Relaxed structures: I4/mmm In(110) on Cmcm TiSi2(010)

9 cells of In(110) on 8 of TiSi2(010), with [1-1-1] along [10-1]; the film is strained by +0.7% and +0.4% in the plane and −0.8% along its normal. The learned potential PET-MAD placed the film on the substrate, for up to three pairs of terminations. DFT then relaxed up to 6 Å on each side of the interface, with the rest of the substrate held and the rest of the film rigid, and the same atoms of each slab alone.

The interface (In45Si64Ti32), relaxed in r2SCAN+rVV10:
141
Lattice="7.0448 7.1268 0 -7.0448 7.1268 0 0 0 36" pbc="T T F"
Si -0.005 0.892 6.501
Si -1.763 2.679 6.517
Si 1.759 2.679 6.517
Si -3.527 4.456 6.501
Si -0.004 4.456 6.501
Si 3.518 4.456 6.501
Si -5.285 6.242 6.517
Si -1.763 6.242 6.517
Si 1.759 6.242 6.517
Si 5.282 6.242 6.517
Si -3.527 8.019 6.501
Si -0.005 8.019 6.501
Si 3.518 8.019 6.501
Si -1.763 9.806 6.517
Si 1.759 9.806 6.517
Si -0.005 11.583 6.501
Ti -1.764 4.455 8.531
Ti 1.759 4.455 8.531
Ti -5.286 8.019 8.531
Ti -1.764 8.019 8.531
Ti 1.759 8.019 8.531
Ti 5.281 8.019 8.531
Ti -1.764 11.582 8.531
Ti 1.759 11.582 8.531
Si -0.003 2.674 9.018
Si -3.525 6.238 9.018
Si -0.003 6.238 9.018
Si 3.52 6.238 9.018
Si -3.525 9.801 9.018
Si -0.003 9.801 9.018
Si 3.52 9.801 9.018
Si -0.003 13.365 9.018
Si 0 0.89 10.635
Si -3.523 4.454 10.635
Si 0 4.454 10.635
Si 3.522 4.454 10.635
Si -3.523 8.017 10.635
Si 0 8.017 10.635
Si 3.522 8.017 10.635
Si 0 11.581 10.635
Ti -1.761 2.673 11.255
Ti 1.761 2.673 11.255
Ti -5.284 6.236 11.255
Ti -1.761 6.236 11.255
Ti 1.761 6.236 11.255
Ti 5.284 6.236 11.255
Ti -1.761 9.799 11.255
Ti 1.761 9.799 11.255
Si -0.004 2.676 13.246
Si -1.761 4.455 13.229
Si 1.762 4.457 13.234
Si -3.519 6.234 13.246
Si -5.283 8.018 13.226
Si -1.753 8.018 13.231
Si 1.762 8.018 13.244
Si 5.276 8.018 13.23
Si -3.519 9.802 13.246
Si -1.761 11.581 13.229
Si 1.762 11.579 13.234
Si -0.004 13.36 13.247
Si 0.003 6.235 13.257
Si 3.518 6.234 13.256
Si 0.003 9.801 13.257
Si 3.518 9.801 13.256
Ti -0.012 0.891 15.204
Ti -3.525 4.449 15.23
Ti 0.002 4.461 15.23
Ti 3.52 4.46 15.23
Ti -3.51 8.018 15.204
Ti 0.013 8.018 15.229
Ti 3.509 8.018 15.228
Ti 0.002 11.575 15.23
Si 1.761 2.704 15.829
Si -5.284 6.205 15.829
Si -1.778 2.705 15.856
Si -1.745 6.207 15.86
Si 5.266 6.204 15.855
Si -1.746 9.829 15.861
Si 1.761 6.237 15.957
Si 1.761 9.798 15.956
Si -5.283 8.018 17.305
Si 5.246 8.018 17.348
Si -1.728 8.018 17.358
Si 1.761 4.411 17.573
Si -1.764 4.455 17.555
Si 1.761 8.018 17.591
Si -1.766 11.581 17.555
Si 1.761 11.625 17.569
Ti -0.019 2.609 17.894
Ti -3.51 6.305 17.901
Ti -3.511 9.73 17.902
Ti -0.02 13.426 17.893
Ti -0.004 6.222 17.999
Ti 3.526 6.228 18.002
Ti -0.005 9.815 17.998
Ti 3.527 9.809 17.999
In -5.386 8.02 19.93
In -1.476 8.014 20.021
In 5.053 8.024 20.017
In 3.745 3.922 20.344
In -3.324 4.989 20.346
In -0.179 3.909 20.355
In 1.751 6.392 20.395
In 1.753 9.625 20.388
In -0.158 12.127 20.355
In -3.51 8.032 22.326
In -0.886 6.002 22.449
In 4.414 5.99 22.439
In -0.097 0.907 22.482
In -2.644 2.937 22.45
In -0.879 10.042 22.45
In 1.789 3.614 22.707
In -5.257 5.321 22.715
In 1.806 8.017 22.887
In -0.517 3.269 24.988
In -2.865 5.645 24.988
In 1.831 5.645 24.988
In -5.213 8.02 24.988
In -0.517 8.02 24.988
In 4.18 8.02 24.988
In -2.865 10.396 24.988
In 1.831 10.396 24.988
In -0.517 12.772 24.988
In -0.516 0.888 27.304
In -2.864 3.264 27.304
In 1.832 3.264 27.304
In -5.212 5.639 27.304
In -0.516 5.639 27.304
In 4.181 5.639 27.304
In -2.864 8.015 27.304
In 1.832 8.015 27.304
In -0.516 10.391 27.304
In -0.516 3.268 29.62
In -2.864 5.643 29.62
In 1.833 5.643 29.62
In -5.212 8.019 29.62
In -0.516 8.019 29.62
In 4.181 8.019 29.62
In -2.864 10.395 29.62
In 1.833 10.395 29.62
In -0.516 12.77 29.62

The strained slab of I4/mmm In(110) alone (In45), relaxed in r2SCAN+rVV10:
45
Lattice="7.0448 7.1268 0 -7.0448 7.1268 0 0 0 22.4" pbc="T T F"
In -0.592 3.283 6.397
In -2.931 5.656 6.4
In 1.762 5.667 6.387
In -5.279 8.036 6.39
In -0.591 8.035 6.399
In 4.113 8.035 6.402
In -2.93 10.414 6.4
In 1.762 10.403 6.387
In -0.591 12.787 6.396
In -0.572 0.906 8.836
In -2.932 3.281 8.837
In 1.764 3.289 8.825
In -5.28 5.651 8.824
In -0.579 5.66 8.834
In 4.113 5.659 8.837
In -2.938 8.033 8.838
In 1.766 8.033 8.832
In -0.578 10.407 8.834
In -0.574 3.284 11.211
In -2.922 5.66 11.211
In 1.774 5.66 11.211
In -5.271 8.035 11.211
In -0.574 8.035 11.211
In 4.122 8.035 11.211
In -2.922 10.411 11.211
In 1.774 10.411 11.211
In -0.574 12.786 11.211
In -0.573 0.903 13.527
In -2.921 3.279 13.527
In 1.775 3.279 13.527
In -5.27 5.654 13.527
In -0.573 5.654 13.527
In 4.123 5.654 13.527
In -2.921 8.03 13.527
In 1.775 8.03 13.527
In -0.573 10.405 13.527
In -0.573 3.283 15.843
In -2.921 5.658 15.843
In 1.775 5.658 15.843
In -5.27 8.034 15.843
In -0.573 8.034 15.843
In 4.123 8.034 15.843
In -2.921 10.409 15.843
In 1.775 10.409 15.843
In -0.573 12.785 15.843

The interface (In45Si64Ti32), relaxed in r2SCAN+rVV10:
141
Lattice="7.0448 7.1268 0 -7.0448 7.1268 0 0 0 38.4" pbc="T T F"
Si -1.76 4.452 7.586
Si 1.762 4.452 7.586
Si -5.283 8.015 7.586
Si -1.76 8.015 7.586
Si 1.762 8.015 7.586
Si 5.284 8.015 7.586
Si -1.761 11.579 7.586
Si 1.762 11.579 7.586
Ti 0 2.671 8.177
Ti -3.522 6.235 8.177
Ti 0 6.235 8.177
Ti 3.522 6.235 8.177
Ti -3.522 9.798 8.177
Ti 0 9.798 8.177
Ti 3.522 9.798 8.177
Ti 0 13.361 8.177
Si 0.002 0.893 10.129
Si -3.52 4.457 10.129
Si 0.002 4.457 10.129
Si 3.524 4.457 10.129
Si -3.52 8.02 10.129
Si 0.002 8.02 10.129
Si 3.525 8.02 10.129
Si 0.002 11.583 10.129
Si -1.76 2.675 10.151
Si 1.763 2.675 10.151
Si -5.282 6.238 10.151
Si -1.76 6.238 10.151
Si 1.763 6.238 10.151
Si 5.285 6.238 10.151
Si -1.76 9.801 10.151
Si 1.763 9.802 10.151
Ti -1.761 4.454 12.146
Ti 1.761 4.454 12.146
Ti -5.284 8.018 12.146
Ti -1.761 8.018 12.146
Ti 1.761 8.018 12.146
Ti 5.284 8.018 12.146
Ti -1.761 11.581 12.146
Ti 1.761 11.581 12.146
Si 0 2.673 12.718
Si -3.522 6.236 12.718
Si 0 6.236 12.718
Si 3.522 6.236 12.718
Si -3.522 9.799 12.718
Si 0 9.799 12.718
Si 3.522 9.799 12.718
Si 0 13.363 12.718
Si 0 0.891 14.294
Si -3.522 4.454 14.294
Si 0 4.454 14.294
Si 3.522 4.454 14.294
Si -3.522 8.018 14.294
Si 0 8.018 14.294
Si 3.522 8.018 14.294
Si 0 11.581 14.294
Ti -1.76 2.678 14.87
Ti 1.759 2.668 14.869
Ti -5.282 6.236 14.879
Ti -1.763 6.236 14.879
Ti 1.759 6.236 14.865
Ti 5.285 6.236 14.864
Ti -1.76 9.795 14.869
Ti 1.76 9.805 14.87
Si -0.001 2.674 16.914
Si -1.76 4.459 16.91
Si 1.757 4.45 16.873
Si -3.523 6.237 16.925
Si -0.001 6.236 16.915
Si 3.522 6.235 16.872
Si -5.286 8.016 16.907
Si -1.759 8.015 16.908
Si 1.757 8.023 16.873
Si 5.286 8.022 16.872
Si -3.523 9.789 16.892
Si 0 9.8 16.914
Si 3.521 9.81 16.897
Si -1.758 11.577 16.872
Si 1.76 11.586 16.908
Si -0.001 13.363 16.912
Ti 3.524 4.438 18.808
Ti 3.522 8.03 18.811
Ti -0.016 0.886 18.868
Ti -3.523 4.47 18.867
Ti 0.009 4.463 18.87
Ti -3.523 8.008 18.863
Ti 0.012 8.012 18.87
Ti -0.012 11.59 18.868
Si 1.834 6.234 19.438
Si 5.214 6.234 19.443
Si -1.777 2.637 19.499
Si 1.77 2.703 19.493
Si -1.77 9.831 19.491
Si 1.772 9.768 19.502
Si -5.335 6.246 19.598
Si -1.718 6.244 19.604
In 3.506 3.842 21.627
In -3.543 6.311 21.641
In 3.489 8.623 21.631
In 1.183 1.325 21.687
In -1.36 4.095 21.664
In -1.246 8.446 21.689
In 1.275 11.23 21.66
In 0.722 6.211 21.791
In -0.82 13.365 21.842
In 3.448 6.221 23.845
In -1.267 1.61 23.931
In 1.132 3.757 23.91
In -3.571 3.907 23.91
In -3.549 8.633 23.908
In 1.177 8.72 23.916
In -1.198 10.901 23.928
In -5.741 6.276 24.105
In -1.361 6.262 24.112
In 1.133 1.524 26.355
In -1.216 3.9 26.355
In 3.481 3.9 26.355
In -3.564 6.276 26.355
In 1.133 6.276 26.355
In 5.829 6.276 26.355
In -1.215 8.651 26.355
In 3.481 8.651 26.355
In 1.133 11.027 26.355
In -1.214 1.519 28.671
In -3.563 3.895 28.671
In 1.134 3.895 28.671
In -5.911 6.27 28.671
In -1.214 6.27 28.671
In 3.482 6.27 28.671
In -3.563 8.646 28.671
In 1.134 8.646 28.671
In -1.214 11.021 28.671
In 1.134 1.523 30.987
In -1.214 3.899 30.987
In 3.482 3.899 30.987
In -3.562 6.274 30.987
In 1.134 6.274 30.987
In 5.831 6.274 30.987
In -1.214 8.65 30.987
In 3.482 8.65 30.987
In 1.134 11.025 30.987

The interface (In45Si64Ti32), relaxed in r2SCAN+rVV10:
141
Lattice="7.0448 7.1268 0 -7.0448 7.1268 0 0 0 36" pbc="T T F"
Ti -0.003 0.891 6.529
Ti -3.526 4.454 6.529
Ti -0.003 4.454 6.529
Ti 3.519 4.454 6.529
Ti -3.526 8.017 6.529
Ti -0.003 8.017 6.529
Ti 3.519 8.017 6.529
Ti -0.003 11.581 6.529
Si -1.764 2.673 6.711
Si 1.758 2.673 6.711
Si -5.287 6.236 6.711
Si -1.764 6.236 6.711
Si 1.758 6.236 6.711
Si 5.28 6.236 6.711
Si -1.764 9.8 6.711
Si 1.758 9.8 6.711
Si -1.762 4.453 8.44
Si 1.76 4.453 8.44
Si -5.284 8.016 8.44
Si -1.762 8.016 8.44
Si 1.76 8.016 8.44
Si 5.283 8.016 8.44
Si -1.762 11.579 8.44
Si 1.76 11.579 8.44
Ti 0.001 2.67 9.108
Ti -3.522 6.234 9.108
Ti 0.001 6.234 9.108
Ti 3.523 6.234 9.108
Ti -3.522 9.797 9.108
Ti 0.001 9.797 9.108
Ti 3.523 9.797 9.108
Ti 0.001 13.361 9.108
Si 0 0.891 11.061
Si -1.761 2.673 11.069
Si 1.761 2.673 11.069
Si -3.522 4.454 11.061
Si 0 4.454 11.061
Si 3.522 4.454 11.061
Si -5.284 6.236 11.069
Si -1.761 6.236 11.069
Si 1.761 6.236 11.069
Si 5.284 6.236 11.069
Si -3.522 8.018 11.061
Si 0 8.018 11.061
Si 3.522 8.018 11.061
Si -1.761 9.799 11.069
Si 1.761 9.799 11.069
Si 0 11.581 11.061
Ti -1.761 4.454 13.048
Ti 1.761 4.454 13.048
Ti -5.284 8.018 13.048
Ti -1.761 8.018 13.048
Ti 1.761 8.018 13.048
Ti 5.284 8.018 13.048
Ti -1.761 11.581 13.048
Ti 1.761 11.581 13.048
Si 0.001 2.669 13.636
Si -3.52 6.231 13.63
Si -0.003 6.231 13.631
Si 3.522 6.238 13.636
Si -3.519 9.8 13.627
Si -0.004 9.8 13.628
Si 3.521 9.795 13.636
Si 0.001 13.365 13.636
Si -3.519 4.451 15.245
Si -0.003 4.451 15.245
Si 3.525 4.451 15.238
Si -3.52 8.016 15.227
Si -0.001 8.016 15.227
Si -0.002 11.578 15.239
Si 0.007 0.887 15.253
Si 3.516 8.014 15.253
Ti -1.76 2.67 15.801
Ti 1.772 2.672 15.809
Ti -5.274 6.224 15.809
Ti -1.761 6.243 15.835
Ti 1.752 6.223 15.807
Ti 5.284 6.23 15.809
Ti 1.751 9.799 15.808
Ti -1.761 9.792 15.86
Si -0.001 2.687 17.825
Si -1.76 4.432 17.836
Si -3.523 6.243 17.846
Si 0.003 6.243 17.847
Si 3.518 6.201 17.82
Si -5.229 8.008 17.76
Si 1.709 8.008 17.759
Si 5.286 8.014 17.764
Si 3.524 9.816 17.82
Si 0.005 13.329 17.824
Si 1.763 4.444 17.871
Si -1.76 8.004 17.862
Si -3.535 9.786 17.857
Si 0.015 9.786 17.857
Si -1.761 11.604 17.863
Si 1.76 11.571 17.873
In 0.305 0.821 20.049
In 3.253 7.952 20.036
In -1.739 3.428 20.396
In -4.286 5.499 20.371
In 0.797 5.506 20.369
In -1.742 12.393 20.448
In 2.908 2.995 20.457
In -1.749 7.771 20.508
In 0.642 10.118 20.454
In 5.299 7.831 22.377
In 0.559 3.088 22.518
In -4.246 7.765 22.481
In 0.745 7.763 22.481
In 2.994 10.206 22.511
In 3.027 5.408 22.552
In -1.752 5.573 22.634
In -1.749 10.044 22.636
In 0.529 12.53 22.557
In 0.599 0.684 24.822
In -1.749 3.059 24.822
In 2.947 3.059 24.822
In -4.097 5.435 24.822
In 0.599 5.435 24.822
In 5.296 5.435 24.822
In -1.749 7.81 24.822
In 2.947 7.81 24.822
In 0.599 10.186 24.822
In 0.6 3.054 27.137
In -1.748 5.429 27.137
In 2.948 5.429 27.137
In -4.096 7.805 27.137
In 0.6 7.805 27.137
In 5.297 7.805 27.137
In -1.748 10.181 27.137
In 2.948 10.181 27.137
In 0.6 12.556 27.137
In 0.6 0.682 29.454
In -1.748 3.058 29.454
In 2.949 3.058 29.454
In -4.096 5.433 29.454
In 0.6 5.434 29.454
In 5.297 5.433 29.454
In -1.748 7.809 29.454
In 2.949 7.809 29.454
In 0.6 10.185 29.454
